Relaxed structures from a DFT study of Ga on Si's site in Si3N4 (P63/m)

They can include metastable forms and reference structures, such as a clean host or a free molecule. Learned potentials proposed many of the starting structures, and made any amorphous part.

A periodic cell (GaN96Si71, net moment 1 μB), relaxed in HSE06:
168
Lattice="0 -13.1593 0 11.3963 -6.5797 0 -3.7988 6.5797 11.6104" pbc="T T T"
N 8.612 -15.323 0.724
Si 5.382 -14.679 0.724
Si 10.016 -14.31 0.724
N 5.184 -12.958 0.724
N 1.355 -11.202 0.727
N 8.974 -11.194 0.725
Si 7.365 -10.586 0.725
Si -0.228 -10.487 0.726
N -0.007 -8.774 0.725
N 7.476 -8.825 0.727
N 4.75 -8.739 0.728
Si 1.582 -8.113 0.73
Ga 9.281 -8.092 0.726
Si 6.114 -7.699 0.727
N 1.433 -6.392 0.729
N 8.971 -6.262 0.726
N 5.174 -4.599 0.727
Si 3.586 -3.906 0.728
N 1.026 -2.196 0.727
N 3.796 -2.194 0.728
Si 2.411 -1.161 0.728
N 10.372 -17.54 2.191
Si 7.806 -15.816 2.178
N 6.224 -15.112 2.172
N 2.385 -13.372 2.183
N 9.992 -13.362 2.176
Si 5.148 -12.022 2.179
Si 2.189 -11.65 2.18
Si 9.824 -11.637 2.181
N 3.782 -10.973 2.177
N 6.569 -11.024 2.181
Si 3.981 -9.261 2.186
N 2.404 -8.565 2.188
N 6.163 -6.774 2.174
Si 1.397 -5.446 2.178
Si 8.968 -5.4 2.177
Si 6.006 -5.039 2.18
N 0.024 -4.413 2.177
N 2.789 -4.414 2.18
N 7.584 -4.361 2.203
Si 0.247 -2.699 2.205
N 10.098 -8.606 2.305
N 7.601 -8.775 3.537
N 8.613 -15.32 3.628
Si 5.393 -14.679 3.626
Si 10.017 -14.307 3.629
N 5.192 -12.958 3.632
N 1.365 -11.195 3.635
N 8.97 -11.204 3.629
Si -0.216 -10.482 3.636
Si 7.392 -10.503 3.619
N -0.004 -8.769 3.643
N 4.814 -8.759 3.623
Si 1.583 -8.103 3.64
Si 9.22 -8.092 3.641
Si 6.209 -7.732 3.617
N 1.421 -6.381 3.636
N 8.993 -6.369 3.63
N 5.168 -4.61 3.633
Si 3.585 -3.906 3.634
N 3.81 -2.195 3.635
Si 2.433 -1.158 3.639
N 1.068 -2.21 3.656
Si 5.173 -12.003 5.077
Si 2.207 -11.642 5.083
N 3.796 -10.964 5.076
N 6.578 -10.979 5.069
Si 4.009 -9.252 5.082
N 2.426 -8.552 5.085
N -1.401 -6.783 5.082
N 6.194 -6.789 5.069
Si 1.38 -5.426 5.082
Si 8.974 -5.427 5.082
Si -1.589 -5.062 5.082
Si 6.009 -5.06 5.078
N 0 -4.387 5.084
N 2.782 -4.407 5.087
N 7.596 -4.384 5.087
Si 0.217 -2.673 5.088
Si 7.812 -2.671 5.077
N -1.369 -1.964 5.106
N 6.227 -1.967 5.072
N 2.398 -0.205 5.089
N -1.021 2.175 5.086
N 8.62 -15.332 6.524
N 5.206 -12.95 6.525
N 1.372 -11.197 6.535
N 8.967 -11.194 6.53
Si -0.212 -10.489 6.535
Si 7.386 -10.488 6.524
N 0.003 -8.775 6.537
N 4.82 -8.752 6.528
N 7.6 -8.773 6.502
Si 1.592 -8.099 6.535
Si 9.191 -8.093 6.541
Si -1.375 -7.734 6.53
Si 6.221 -7.732 6.524
N 1.411 -6.374 6.533
N 9 -6.373 6.537
N 5.17 -4.617 6.529
Si 3.589 -3.909 6.535
N 1.021 -2.174 6.543
Si 5.394 -1.513 6.519
Si 2.42 -1.154 6.54
N 3.802 -2.193 6.555
Si 5.177 -12.005 7.981
N 3.799 -10.964 7.974
N 6.576 -10.98 7.973
Si 4.014 -9.251 7.98
N 2.431 -8.546 7.982
N -1.402 -6.783 7.98
N 6.196 -6.784 7.974
Si 1.375 -5.425 7.981
Si -1.593 -5.062 7.982
Si 6.01 -5.062 7.978
N -0.002 -4.386 7.984
N 2.78 -4.401 7.989
N 7.596 -4.386 7.985
Si 0.209 -2.673 7.986
Si 7.815 -2.672 7.976
N -1.375 -1.973 7.989
N 6.228 -1.963 7.955
N 2.397 -0.21 7.995
Si -2.42 1.154 7.986
Si 2.21 1.519 7.985
N -1.017 2.169 7.984
Si 7.382 -10.481 9.425
N 0.012 -8.775 9.436
N 7.593 -8.768 9.414
N 4.815 -8.74 9.429
Si 1.595 -8.1 9.431
Si -1.365 -7.738 9.427
Si 6.218 -7.727 9.429
N 1.395 -6.379 9.427
N -2.434 -4.615 9.43
N 5.17 -4.626 9.431
Si 3.593 -3.923 9.441
N 1.014 -2.18 9.444
Si -2.216 -1.522 9.432
Si 5.421 -1.512 9.42
Si 2.41 -1.153 9.447
N -2.381 0.199 9.433
N 5.197 0.211 9.431
N 1.37 1.97 9.431
Si -0.214 2.673 9.433
N -2.731 4.371 9.409
N 3.803 -2.196 9.523
N 6.298 -2.027 10.757
Si 5.169 -11.979 10.885
N 6.573 -10.96 10.871
N 3.786 -10.941 10.858
Si 4.008 -9.236 10.881
N 2.426 -8.532 10.885
N -1.413 -6.792 10.883
N 6.193 -6.783 10.883
Si 1.35 -5.443 10.879
Si -1.61 -5.071 10.885
Si 6.026 -5.057 10.88
N -0.017 -4.394 10.884
N 2.771 -4.444 10.878
N 7.621 -4.413 10.89
Si 0.182 -2.682 10.881
N -1.395 -1.986 10.881
N 2.364 -0.195 10.89
Si -2.402 1.134 10.89
Si 2.208 1.54 10.883
N -1.01 2.165 10.887
Si -3.552 3.881 10.86

A periodic cell (GaN96Si71, charge -1), relaxed in HSE06:
168
Lattice="0 -13.1593 0 11.3963 -6.5797 0 -3.7988 6.5797 11.6104" pbc="T T T"
N 8.611 -15.326 0.723
Si 5.381 -14.676 0.722
Si 10.014 -14.307 0.725
N 5.18 -12.957 0.723
N 1.357 -11.2 0.726
N 8.964 -11.189 0.726
Si -0.228 -10.488 0.726
Si 7.357 -10.505 0.725
N -0.007 -8.773 0.728
N 7.467 -8.833 0.725
N 4.753 -8.732 0.729
Si 1.585 -8.113 0.73
Ga 9.203 -8.136 0.726
Si 6.187 -7.748 0.727
N 1.428 -6.391 0.729
N 8.988 -6.271 0.726
N 5.176 -4.603 0.727
Si 3.59 -3.91 0.727
N 1.02 -2.195 0.727
N 3.794 -2.196 0.725
Si 2.405 -1.164 0.727
N 10.371 -17.54 2.191
Si 7.805 -15.823 2.176
N 6.225 -15.111 2.17
N 2.381 -13.372 2.181
N 9.99 -13.36 2.176
Si 5.162 -12.015 2.179
Si 2.195 -11.648 2.178
Si 9.81 -11.628 2.175
N 3.785 -10.972 2.18
N 6.574 -11.028 2.187
Si 3.993 -9.256 2.181
N 2.405 -8.566 2.189
N 6.17 -6.781 2.177
Si 1.389 -5.441 2.177
Si 8.969 -5.411 2.174
Si 6.007 -5.06 2.18
N 0.018 -4.41 2.178
N 2.788 -4.417 2.178
N 7.584 -4.366 2.203
Si 0.23 -2.691 2.204
N 10.086 -8.601 2.309
N 8.614 -15.322 3.625
Si 5.392 -14.677 3.622
Si 10.016 -14.305 3.627
N 5.185 -12.959 3.633
N 1.366 -11.193 3.633
N 8.966 -11.204 3.631
Si -0.217 -10.481 3.635
Si 7.386 -10.489 3.622
N -0.004 -8.768 3.644
N 4.816 -8.756 3.625
N 7.604 -8.775 3.641
Si 1.585 -8.103 3.637
Si 6.226 -7.735 3.621
N 1.417 -6.381 3.634
N 8.997 -6.371 3.634
N 5.169 -4.609 3.633
Si 3.587 -3.909 3.631
N 3.809 -2.196 3.625
Si 2.43 -1.159 3.636
Si 9.208 -8.102 3.651
N 1.066 -2.21 3.655
Si 5.173 -12.004 5.078
Si 2.207 -11.64 5.081
N 3.796 -10.963 5.078
N 6.576 -10.987 5.077
Si 4.014 -9.251 5.078
N 2.427 -8.551 5.084
N -1.402 -6.782 5.081
N 6.188 -6.785 5.077
Si 1.378 -5.427 5.079
Si 8.973 -5.429 5.08
Si -1.592 -5.059 5.079
Si 6.007 -5.06 5.079
N -0.001 -4.387 5.085
N 2.783 -4.412 5.083
N 7.596 -4.384 5.088
Si 0.218 -2.671 5.09
Si 7.812 -2.671 5.074
N -1.361 -1.959 5.117
N 6.231 -1.963 5.067
N 2.392 -0.204 5.085
N -1.022 2.175 5.087
N 8.624 -15.335 6.521
N 5.2 -12.952 6.525
N 1.371 -11.192 6.533
N 8.967 -11.193 6.531
Si -0.213 -10.489 6.535
Si 7.383 -10.486 6.527
N 0.003 -8.774 6.537
N 4.821 -8.751 6.529
N 7.6 -8.772 6.536
Si 1.592 -8.1 6.533
Si 9.191 -8.096 6.547
Si -1.375 -7.733 6.529
Si 6.223 -7.73 6.528
N 1.406 -6.377 6.53
N 9 -6.373 6.539
N 5.17 -4.612 6.531
Si 3.587 -3.907 6.532
N 1.027 -2.177 6.545
N 3.802 -2.193 6.522
Si 5.393 -1.515 6.514
Si 2.423 -1.153 6.538
N 6.236 -1.958 7.945
Si 5.175 -12.009 7.983
N 3.798 -10.964 7.972
N 6.574 -10.982 7.976
Si 4.014 -9.252 7.98
N 2.431 -8.545 7.981
N -1.404 -6.783 7.979
N 6.193 -6.781 7.978
Si 1.376 -5.426 7.98
Si -1.593 -5.06 7.982
Si 6.006 -5.058 7.983
N -0.003 -4.386 7.982
N 2.779 -4.41 7.981
N 7.596 -4.385 7.983
Si 0.215 -2.672 7.992
Si 7.815 -2.67 7.975
N -1.371 -1.971 7.994
N 2.39 -0.205 7.988
Si -2.423 1.155 7.987
Si 2.209 1.518 7.985
N -1.017 2.168 7.984
Si 7.381 -10.48 9.428
N 0.011 -8.776 9.434
N 7.593 -8.767 9.424
N 4.814 -8.741 9.429
Si 1.593 -8.099 9.431
Si -1.368 -7.739 9.428
Si 6.217 -7.725 9.433
N 1.388 -6.381 9.424
N -2.434 -4.614 9.43
N 5.167 -4.624 9.431
Si 3.587 -3.91 9.438
N 1.019 -2.178 9.444
N 3.805 -2.196 9.419
Si -2.214 -1.522 9.436
Si 5.409 -1.523 9.411
Si 2.427 -1.156 9.444
N -2.384 0.2 9.434
N 5.198 0.209 9.429
N 1.371 1.971 9.431
Si -0.212 2.671 9.435
N -2.732 4.37 9.409
N 6.287 -2.022 10.753
Si 5.171 -11.991 10.889
N 6.572 -10.96 10.872
N 3.786 -10.946 10.858
Si 4.006 -9.243 10.88
N 2.426 -8.532 10.884
N -1.417 -6.792 10.883
N 6.19 -6.78 10.884
Si 1.363 -5.436 10.878
Si -1.604 -5.068 10.885
Si 6.012 -5.049 10.887
N -0.014 -4.393 10.882
N 2.775 -4.449 10.872
N 7.615 -4.41 10.888
Si 0.194 -2.677 10.887
Si 7.827 -2.691 10.86
N -1.393 -1.986 10.883
N 2.372 -0.202 10.888
Si -2.41 1.139 10.89
Si 2.209 1.52 10.884
N -1.011 2.163 10.887

A periodic cell (GaN96Si71, net moment 1 μB), relaxed in DD-r2SCAN (24.8% exact exchange):
168
Lattice="0 -13.1054 0 11.3496 -6.5527 0 -3.7832 6.5527 11.5686" pbc="T T T"
N 8.575 -15.261 0.721
Si 5.36 -14.616 0.721
Si 9.974 -14.252 0.722
N 5.164 -12.901 0.721
N 1.353 -11.157 0.724
N 8.941 -11.149 0.722
Si 7.339 -10.551 0.722
Si -0.223 -10.444 0.723
N 7.447 -8.788 0.723
N -0.006 -8.737 0.722
N 4.73 -8.704 0.725
Si 1.575 -8.077 0.727
Ga 9.249 -8.052 0.723
Si 6.081 -7.663 0.724
N 1.428 -6.363 0.726
N 8.935 -6.234 0.723
N 5.156 -4.582 0.724
Si 3.575 -3.89 0.725
N 1.02 -2.187 0.724
N 3.781 -2.185 0.725
Si 2.4 -1.158 0.725
N 10.332 -17.467 2.182
Si 7.772 -15.75 2.17
N 6.197 -15.049 2.164
N 2.376 -13.319 2.175
N 9.951 -13.31 2.168
Si 5.13 -11.969 2.172
Si 2.182 -11.605 2.171
Si 9.786 -11.591 2.174
N 6.546 -10.975 2.173
N 3.767 -10.928 2.169
Si 3.963 -9.222 2.179
N 2.393 -8.528 2.18
N 6.139 -6.749 2.167
Si 1.394 -5.421 2.17
Si 8.933 -5.375 2.169
Si 5.984 -5.02 2.173
N 0.024 -4.394 2.169
N 2.78 -4.394 2.172
N 7.554 -4.343 2.194
Si 0.243 -2.687 2.197
N 10.053 -8.569 2.296
N 7.571 -8.738 3.526
N 8.577 -15.258 3.615
Si 5.371 -14.615 3.612
Si 9.975 -14.251 3.616
N 5.172 -12.901 3.618
N 8.936 -11.158 3.616
N 1.363 -11.15 3.621
Si 7.366 -10.457 3.607
Si -0.211 -10.439 3.623
N -0.003 -8.732 3.629
N 4.793 -8.723 3.61
Si 1.577 -8.066 3.626
Si 9.179 -8.057 3.628
Si 6.184 -7.703 3.606
N 1.415 -6.352 3.622
N 8.957 -6.34 3.617
N 5.15 -4.592 3.62
Si 3.574 -3.89 3.62
N 1.061 -2.2 3.642
N 3.795 -2.185 3.62
Si 2.421 -1.155 3.626
Si 5.155 -11.951 5.059
Si 2.199 -11.596 5.064
N 3.782 -10.918 5.058
N 6.554 -10.932 5.051
Si 3.991 -9.213 5.063
N 2.415 -8.515 5.067
N -1.395 -6.757 5.063
N 6.169 -6.763 5.051
Si 1.377 -5.401 5.063
Si 8.94 -5.402 5.063
Si -1.581 -5.043 5.064
Si 5.986 -5.042 5.06
N 0 -4.369 5.065
N 2.773 -4.387 5.068
N 7.566 -4.366 5.068
Si 0.213 -2.661 5.07
Si 7.777 -2.659 5.058
N -1.365 -1.954 5.088
N 6.201 -1.957 5.053
N 2.389 -0.206 5.07
N -1.015 2.168 5.068
N 8.584 -15.27 6.5
N 5.185 -12.894 6.501
N 1.369 -11.151 6.511
N 8.933 -11.148 6.507
Si -0.208 -10.446 6.511
Si 7.359 -10.444 6.501
N 0.004 -8.738 6.513
N 4.799 -8.716 6.504
N 7.569 -8.736 6.482
Si 1.585 -8.063 6.511
Si 9.152 -8.058 6.517
Si -1.371 -7.704 6.506
Si 6.194 -7.702 6.501
N 1.406 -6.345 6.509
N 8.964 -6.344 6.513
N 5.151 -4.598 6.506
Si 3.578 -3.892 6.511
N 1.016 -2.165 6.519
N 3.787 -2.183 6.528
Si 5.371 -1.504 6.495
Si 2.41 -1.151 6.515
N 3.784 -10.919 7.945
N 6.551 -10.933 7.944
N 6.171 -6.758 7.946
Si 5.987 -5.043 7.95
Si 7.78 -2.66 7.947
N 6.201 -1.954 7.926
Si 5.158 -11.954 7.952
Si 3.995 -9.212 7.951
N 2.42 -8.509 7.953
N -1.395 -6.757 7.951
Si 1.373 -5.4 7.952
Si -1.585 -5.043 7.953
N -0.002 -4.367 7.955
N 2.771 -4.38 7.96
N 7.566 -4.367 7.956
Si 0.206 -2.661 7.957
N -1.37 -1.963 7.96
N 2.388 -0.211 7.965
Si -2.408 1.152 7.957
Si 2.203 1.511 7.956
N -1.01 2.162 7.955
Si 7.355 -10.438 9.391
N 0.013 -8.739 9.401
N 4.794 -8.706 9.395
N 7.563 -8.731 9.382
Si 1.588 -8.064 9.397
Si -1.361 -7.708 9.393
Si 6.191 -7.697 9.395
N 1.39 -6.349 9.393
N -2.421 -4.596 9.396
N 5.152 -4.607 9.397
Si 3.582 -3.905 9.405
N 1.009 -2.171 9.409
Si -2.207 -1.512 9.397
Si 5.396 -1.504 9.386
Si 2.401 -1.151 9.411
N -2.371 0.201 9.399
N 5.176 0.213 9.397
N 1.367 1.961 9.396
Si -0.209 2.662 9.399
N -2.722 4.353 9.376
N 3.787 -2.186 9.487
N 6.27 -2.017 10.719
Si 5.151 -11.928 10.845
N 3.771 -10.896 10.819
N 6.549 -10.913 10.832
Si 3.989 -9.198 10.841
N 2.415 -8.496 10.846
N -1.407 -6.766 10.844
N 6.168 -6.757 10.843
Si 1.347 -5.417 10.839
Si -1.602 -5.052 10.845
Si 6.003 -5.038 10.839
N -0.016 -4.375 10.845
N 2.762 -4.422 10.839
Si 0.179 -2.67 10.84
Si 7.809 -2.687 10.82
N -1.391 -1.976 10.842
N 2.356 -0.197 10.85
Si 2.201 1.532 10.843
N -1.003 2.158 10.848
N 7.59 -4.394 10.85
Si -2.39 1.133 10.85

A periodic cell (GaN96Si71, charge -1), relaxed in DD-r2SCAN (24.8% exact exchange):
168
Lattice="0 -13.1054 0 11.3496 -6.5527 0 -3.7832 6.5527 11.5686" pbc="T T T"
N 8.575 -15.264 0.721
Si 5.358 -14.613 0.72
Si 9.972 -14.251 0.722
N 5.159 -12.902 0.721
N 1.354 -11.155 0.724
N 8.931 -11.143 0.723
Si 7.33 -10.462 0.722
Si -0.224 -10.446 0.724
N 7.437 -8.796 0.723
N -0.007 -8.737 0.725
N 4.733 -8.697 0.726
Si 1.577 -8.076 0.728
Ga 9.164 -8.1 0.723
Si 6.161 -7.718 0.725
N 1.422 -6.362 0.726
N 8.953 -6.244 0.724
N 5.157 -4.585 0.724
Si 3.578 -3.895 0.725
N 1.014 -2.187 0.724
N 3.779 -2.187 0.722
Si 2.395 -1.161 0.724
N 10.331 -17.467 2.183
Si 7.771 -15.758 2.168
N 6.198 -15.049 2.162
N 2.372 -13.319 2.173
N 9.949 -13.308 2.168
Si 5.143 -11.963 2.172
Si 2.187 -11.602 2.17
Si 9.772 -11.584 2.167
N 6.549 -10.981 2.18
N 3.77 -10.927 2.172
Si 3.974 -9.217 2.173
N 2.394 -8.529 2.181
N 6.146 -6.756 2.17
Si 1.386 -5.416 2.169
Si 8.935 -5.388 2.166
Si 5.984 -5.041 2.172
N 0.018 -4.392 2.17
N 2.779 -4.397 2.171
N 7.554 -4.349 2.195
Si 0.226 -2.679 2.196
N 10.043 -8.564 2.3
N 8.577 -15.26 3.613
Si 5.369 -14.615 3.609
Si 9.973 -14.249 3.614
N 5.164 -12.904 3.62
N 8.932 -11.158 3.618
N 1.362 -11.148 3.62
Si -0.213 -10.439 3.622
Si 7.359 -10.447 3.609
N -0.004 -8.732 3.631
N 4.795 -8.721 3.612
N 7.572 -8.739 3.628
Si 1.578 -8.067 3.624
Si 9.169 -8.066 3.637
Si 6.199 -7.706 3.608
N 1.411 -6.352 3.62
N 8.96 -6.342 3.621
N 5.151 -4.591 3.619
Si 3.575 -3.893 3.617
N 1.059 -2.202 3.642
N 3.793 -2.187 3.612
Si 2.418 -1.156 3.623
N 6.203 -1.954 5.049
Si 5.154 -11.953 5.06
Si 2.199 -11.595 5.063
N 3.78 -10.919 5.059
N 6.552 -10.941 5.059
Si 3.995 -9.213 5.06
N 2.415 -8.515 5.066
N -1.396 -6.756 5.063
N 6.164 -6.759 5.059
Si 1.375 -5.402 5.061
Si 8.938 -5.405 5.062
Si -1.584 -5.041 5.061
Si 5.984 -5.042 5.061
N 0 -4.369 5.067
N 2.773 -4.392 5.064
N 7.565 -4.366 5.07
Si 0.214 -2.66 5.072
Si 7.777 -2.66 5.057
N -1.357 -1.95 5.098
N 2.383 -0.205 5.067
N -1.015 2.167 5.068
N 8.587 -15.273 6.498
N 5.179 -12.896 6.502
N 1.368 -11.147 6.509
N 8.932 -11.148 6.507
Si -0.209 -10.446 6.511
Si 7.356 -10.443 6.504
N 0.003 -8.738 6.513
N 4.799 -8.716 6.505
N 7.569 -8.736 6.512
Si 1.585 -8.064 6.51
Si 9.153 -8.06 6.523
Si -1.371 -7.703 6.505
Si 6.196 -7.701 6.505
N 1.401 -6.348 6.506
N 8.963 -6.344 6.515
N 5.152 -4.594 6.507
Si 3.576 -3.892 6.509
N 1.02 -2.17 6.521
N 3.787 -2.184 6.498
Si 5.37 -1.506 6.491
Si 2.412 -1.151 6.514
N 3.782 -10.919 7.944
N 6.55 -10.936 7.948
N 6.168 -6.756 7.95
Si 7.78 -2.658 7.946
N 6.209 -1.948 7.917
Si 5.156 -11.957 7.955
Si 3.995 -9.213 7.951
N 2.419 -8.509 7.952
N -1.398 -6.758 7.951
Si 1.372 -5.402 7.951
Si -1.585 -5.042 7.953
Si 5.983 -5.04 7.954
N -0.002 -4.368 7.954
N 2.77 -4.39 7.953
N 7.565 -4.367 7.955
Si 0.211 -2.66 7.963
N -1.367 -1.962 7.965
N 2.381 -0.207 7.959
Si -2.411 1.152 7.958
Si 2.201 1.509 7.956
N -1.01 2.161 7.955
Si 7.353 -10.438 9.394
N 0.011 -8.74 9.4
N 4.793 -8.707 9.395
N 7.562 -8.731 9.39
Si 1.586 -8.063 9.397
Si -1.364 -7.709 9.394
Si 6.19 -7.695 9.399
N 1.383 -6.352 9.391
N -2.421 -4.596 9.396
N 5.149 -4.605 9.397
Si 3.576 -3.894 9.404
N 1.013 -2.17 9.41
N 3.789 -2.187 9.386
Si -2.206 -1.513 9.402
Si 5.386 -1.514 9.378
Si 2.416 -1.154 9.41
N -2.374 0.202 9.4
N 5.177 0.211 9.395
N 1.368 1.961 9.397
Si -0.208 2.659 9.401
N -2.724 4.352 9.376
N 6.259 -2.011 10.716
N 3.771 -10.902 10.82
N 6.548 -10.914 10.833
Si 3.988 -9.206 10.841
N 2.415 -8.496 10.845
N -1.41 -6.766 10.844
N 6.165 -6.755 10.845
Si 1.36 -5.411 10.84
Si -1.596 -5.05 10.846
Si 5.988 -5.031 10.848
N -0.013 -4.374 10.843
N 2.766 -4.429 10.833
N 7.584 -4.391 10.849
Si 0.191 -2.665 10.848
Si 7.792 -2.679 10.822
N -1.389 -1.976 10.844
N 2.363 -0.203 10.848
Si 2.201 1.511 10.845
N -1.004 2.156 10.848
Si 5.152 -11.941 10.85
Si -2.398 1.137 10.851

A periodic cell (GaN96Si71, net moment 1 μB), relaxed in r2SCAN:
168
Lattice="0 -13.173 0 11.4081 -6.5865 0 -3.8027 6.5865 11.6245" pbc="T T T"
N 8.619 -15.339 0.724
Si 5.388 -14.69 0.724
Si 10.025 -14.325 0.725
N 5.189 -12.969 0.725
N 1.36 -11.214 0.728
N 8.984 -11.202 0.726
Si 7.376 -10.57 0.726
Si -0.224 -10.498 0.727
N -0.006 -8.782 0.725
N 7.483 -8.835 0.728
N 4.757 -8.747 0.729
Si 1.585 -8.117 0.73
Ga 9.263 -8.112 0.727
Si 6.144 -7.725 0.728
N 1.434 -6.395 0.73
N 8.986 -6.27 0.726
N 5.182 -4.605 0.727
Si 3.594 -3.911 0.729
N 1.024 -2.197 0.728
N 3.8 -2.196 0.729
Si 2.411 -1.164 0.728
N 10.385 -17.557 2.193
Si 7.812 -15.832 2.18
N 6.23 -15.126 2.174
N 2.387 -13.387 2.185
N 10.002 -13.377 2.178
Si 5.16 -12.03 2.181
Si 2.194 -11.664 2.182
Si 9.832 -11.649 2.181
N 3.787 -10.984 2.18
N 6.58 -11.034 2.185
Si 3.986 -9.268 2.186
N 2.406 -8.572 2.19
N 6.173 -6.785 2.177
Si 1.399 -5.447 2.18
Si 8.981 -5.406 2.177
Si 6.015 -5.052 2.182
N 0.023 -4.416 2.179
N 2.794 -4.417 2.183
N 7.593 -4.367 2.204
Si 0.24 -2.697 2.206
N 10.103 -8.611 2.306
N 8.621 -15.336 3.632
Si 5.398 -14.69 3.629
Si 10.026 -14.323 3.632
N 5.198 -12.969 3.636
N 1.369 -11.207 3.639
N 8.981 -11.217 3.633
Si -0.213 -10.492 3.639
Si 7.402 -10.516 3.623
N -0.003 -8.777 3.646
N 4.818 -8.767 3.628
N 7.611 -8.783 3.572
Si 1.585 -8.108 3.642
Si 9.231 -8.096 3.647
Si 6.214 -7.739 3.622
N 1.422 -6.385 3.639
N 9.005 -6.372 3.635
N 5.176 -4.616 3.636
Si 3.593 -3.911 3.637
N 3.814 -2.197 3.639
Si 2.433 -1.161 3.643
N 1.066 -2.212 3.659
Si 5.18 -12.013 5.083
Si 2.21 -11.655 5.088
N 3.801 -10.975 5.083
N 6.587 -10.992 5.077
Si 4.011 -9.261 5.086
N 2.428 -8.559 5.091
N -1.402 -6.791 5.087
N 6.199 -6.796 5.076
Si 1.384 -5.43 5.087
Si 8.986 -5.429 5.087
Si -1.589 -5.07 5.087
Si 6.017 -5.066 5.084
N 0.001 -4.392 5.09
N 2.788 -4.411 5.092
N 7.605 -4.387 5.092
Si 0.216 -2.675 5.094
Si 7.818 -2.672 5.082
N -1.368 -1.962 5.114
N 6.233 -1.966 5.078
N 2.4 -0.207 5.094
N -1.02 2.179 5.092
N 8.629 -15.348 6.532
N 5.211 -12.961 6.533
N 1.376 -11.208 6.542
N 8.979 -11.206 6.538
Si -0.209 -10.5 6.543
Si 7.397 -10.5 6.532
N 0.004 -8.783 6.544
N 4.824 -8.761 6.535
N 7.609 -8.781 6.513
Si 1.593 -8.105 6.542
Si 9.201 -8.098 6.549
Si -1.378 -7.743 6.537
Si 6.225 -7.741 6.533
N 1.413 -6.379 6.54
N 9.011 -6.376 6.545
N 5.178 -4.621 6.537
Si 3.596 -3.914 6.542
Si 5.4 -1.511 6.526
Si 2.421 -1.156 6.547
N 1.022 -2.177 6.551
N 3.807 -2.195 6.56
Si 5.184 -12.015 7.991
N 3.803 -10.974 7.983
N 6.585 -10.99 7.983
Si 4.016 -9.259 7.99
N 2.433 -8.553 7.991
N -1.403 -6.792 7.99
N 6.202 -6.792 7.984
Si 1.378 -5.429 7.991
Si -1.593 -5.07 7.992
Si 6.018 -5.069 7.989
N -0.002 -4.39 7.993
N 2.785 -4.407 7.997
N 7.605 -4.39 7.994
Si 0.208 -2.675 7.997
Si 7.822 -2.674 7.986
N -1.377 -1.972 7.999
N 6.236 -1.962 7.963
N 2.397 -0.21 8.003
Si -2.42 1.158 7.996
Si 2.214 1.52 7.995
N -1.015 2.172 7.994
Si 7.393 -10.492 9.438
N 0.012 -8.784 9.447
N 7.602 -8.776 9.426
N 4.818 -8.75 9.44
Si 1.596 -8.105 9.443
Si -1.369 -7.748 9.439
Si 6.222 -7.736 9.441
N 1.396 -6.383 9.438
N -2.434 -4.62 9.441
N 5.178 -4.631 9.443
Si -2.218 -1.52 9.444
Si 5.428 -1.51 9.43
N -2.383 0.203 9.445
N 5.204 0.215 9.442
N 1.375 1.971 9.443
Si -0.21 2.675 9.446
N -2.737 4.376 9.422
Si 3.599 -3.929 9.452
N 1.015 -2.182 9.455
N 3.808 -2.197 9.504
Si 2.411 -1.154 9.458
N 6.3 -2.025 10.772
Si 5.179 -11.993 10.901
N 3.791 -10.953 10.872
N 6.583 -10.97 10.884
Si 4.01 -9.246 10.894
N 2.428 -8.54 10.898
N -1.415 -6.8 10.896
N 6.199 -6.791 10.896
Si 1.357 -5.444 10.893
Si -1.609 -5.078 10.898
Si 6.03 -5.063 10.896
N -0.015 -4.397 10.897
N 2.777 -4.447 10.891
N 7.627 -4.415 10.903
Si 0.183 -2.682 10.896
Si 7.845 -2.697 10.874
N -1.397 -1.986 10.895
N 2.371 -0.199 10.903
Si -2.404 1.14 10.903
Si 2.212 1.535 10.898
N -1.008 2.168 10.9
